Relaxed surfaces of AlGaN2 (Pmc21)

Miller indices refer to the conventional cell with roughly a = 3.1 Å, b = 5.5 Å, c = 5.1 Å. A slab's termination, or an adsorbate's site, needn't be the most stable one. Unless it was free, the lattice is the bulk crystal's, which may come from another functional.

A (010) slab (6 Al, 6 Ga and 12 N atoms), relaxed in r2SCAN:
24
Lattice="3.1448 0 0 0 5.0925 0 0 0 28.4245" pbc="T T F"
N 1.572 4.49 7.035
Ga 1.572 2.695 7.234
Al 0 5.063 7.787
N 0 1.865 7.898
N 0 4.436 9.64
Al 0 2.551 9.718
N 1.572 1.953 10.553
Ga 1.572 5.076 10.561
Ga 1.572 2.545 12.418
N 1.572 4.503 12.436
N 0 1.886 13.345
Al 0 5.084 13.306
Al 0 2.538 15.119
N 0 4.432 15.079
N 1.572 1.957 15.988
Ga 1.572 5.091 16.007
Ga 1.572 2.53 17.863
N 1.572 4.499 17.872
Al 0 0.005 18.707
N 0 1.89 18.784
N 0 4.411 20.526
Al 0 2.517 20.637
Ga 1.572 0.149 21.191
N 1.572 1.944 21.389

A (110) slab (8 Al, 8 Ga and 16 N atoms), relaxed in r2SCAN:
32
Lattice="5.0925 0 0 0 6.282 0 0 0 23.0513" pbc="T T F"
N 1.868 0.825 7.028
N 1.939 3.898 7.035
Ga 0.143 3.922 7.244
Al 0.124 0.79 7.261
Al 2.517 2.343 7.808
N 4.408 2.329 7.849
Ga 2.511 5.519 7.8
N 4.47 5.525 7.916
N 1.962 2.322 9.691
N 1.883 5.532 9.735
Ga 0.014 2.349 9.754
Al 0.002 5.5 9.759
Al 2.532 0.778 10.596
N 4.428 0.755 10.598
Ga 2.532 3.935 10.594
N 4.497 3.952 10.638
N 1.951 0.755 12.413
Ga 5.078 0.773 12.458
Al 5.078 3.929 12.455
N 1.882 3.953 12.453
Ga 2.56 2.359 13.298
Al 2.548 5.49 13.293
N 4.429 5.457 13.316
N 4.508 2.385 13.36
N 1.924 5.465 15.135
N 1.862 2.378 15.202
Al 5.063 2.364 15.243
Ga 5.057 5.471 15.251
Ga 2.69 0.786 15.807
Al 2.67 3.917 15.791
N 4.485 0.809 16.016
N 4.414 3.882 16.023

A (120) slab (10 Al, 10 Ga and 20 N atoms), relaxed in r2SCAN:
40
Lattice="5.0925 0 0 0 8.3146 0 0 0 23.5318" pbc="T T F"
N 1.858 7.729 6.972
Al 0.103 7.562 7.186
N 4.46 5.938 7.372
Ga 2.643 6.144 7.493
N 1.934 2.343 8.008
Al 2.519 0.621 8.217
N 4.416 0.574 8.236
Ga 0.129 2.288 8.218
Al 5.076 5.309 8.999
N 1.874 5.351 9.064
Ga 2.532 3.545 9.326
N 4.482 3.566 9.401
N 1.966 8.277 9.994
Ga 0.005 8.273 10.055
Al 2.536 6.525 10.407
N 4.434 6.483 10.376
N 1.882 2.994 11.11
Al 5.088 2.97 11.109
Ga 2.533 1.188 11.398
N 4.501 1.199 11.428
N 1.955 5.915 12.104
Ga 5.079 5.925 12.134
Al 2.541 4.144 12.423
N 4.428 4.12 12.422
Al 5.082 0.589 13.125
N 1.888 0.631 13.156
Ga 2.552 7.155 13.477
N 4.512 7.151 13.537
N 1.936 3.547 14.131
Ga 5.078 3.568 14.206
Al 2.53 1.804 14.532
N 4.42 1.763 14.468
Ga 2.675 4.826 15.314
N 1.87 6.54 15.296
Al 5.065 6.492 15.315
N 4.48 4.771 15.524
Ga 0.097 0.969 16.039
N 1.914 1.176 16.16
Al 2.65 7.867 16.346
N 4.405 7.699 16.56

A (130) slab (14 Al, 14 Ga and 28 N atoms), relaxed in r2SCAN:
56
Lattice="5.0925 0 0 0 10.8896 0 0 0 24.9256" pbc="T T F"
N 4.463 8.631 7.004
N 1.858 10.462 6.967
Al 0.104 10.256 7.148
Ga 2.655 8.815 7.161
Al 2.521 0.527 8.413
N 4.418 0.48 8.421
Al 5.061 7.629 8.447
N 1.935 2.258 8.544
N 1.865 7.706 8.532
N 4.478 5.898 8.616
Ga 0.128 2.168 8.739
Ga 2.672 6.012 8.788
N 4.437 8.59 10.048
N 1.964 10.423 10.024
Ga 2.535 3.175 10.074
N 4.484 3.193 10.149
Al 5.074 4.993 10.093
Al 2.538 8.635 10.11
Ga 0.002 10.404 10.082
N 1.871 5.005 10.175
Ga 2.531 0.461 11.643
N 1.957 7.689 11.644
N 4.499 0.471 11.668
N 1.881 2.291 11.709
Al 5.087 2.271 11.702
Al 2.541 5.889 11.722
N 4.433 5.857 11.678
Ga 5.079 7.691 11.655
N 4.428 3.14 13.216
Al 2.541 3.161 13.223
Al 5.087 10.433 13.203
N 1.886 10.464 13.248
N 1.953 4.96 13.258
Ga 5.077 4.97 13.282
Ga 2.533 8.63 13.271
N 4.503 8.632 13.282
Al 2.528 0.438 14.832
N 4.417 0.426 14.75
N 1.938 2.238 14.777
Ga 2.548 5.917 14.844
Al 5.085 7.686 14.816
Ga 5.082 2.257 14.851
N 4.51 5.898 14.902
N 1.89 7.731 14.877
Ga 0.126 10.309 16.137
Ga 2.674 3.264 16.186
N 1.932 10.423 16.309
N 4.481 3.174 16.382
N 4.411 8.615 16.394
Al 5.067 4.904 16.512
N 1.871 4.952 16.504
Al 2.514 8.692 16.479
Al 2.65 6.065 17.778
Ga 0.109 7.506 17.765
N 1.917 7.69 17.921
N 4.405 5.859 17.958
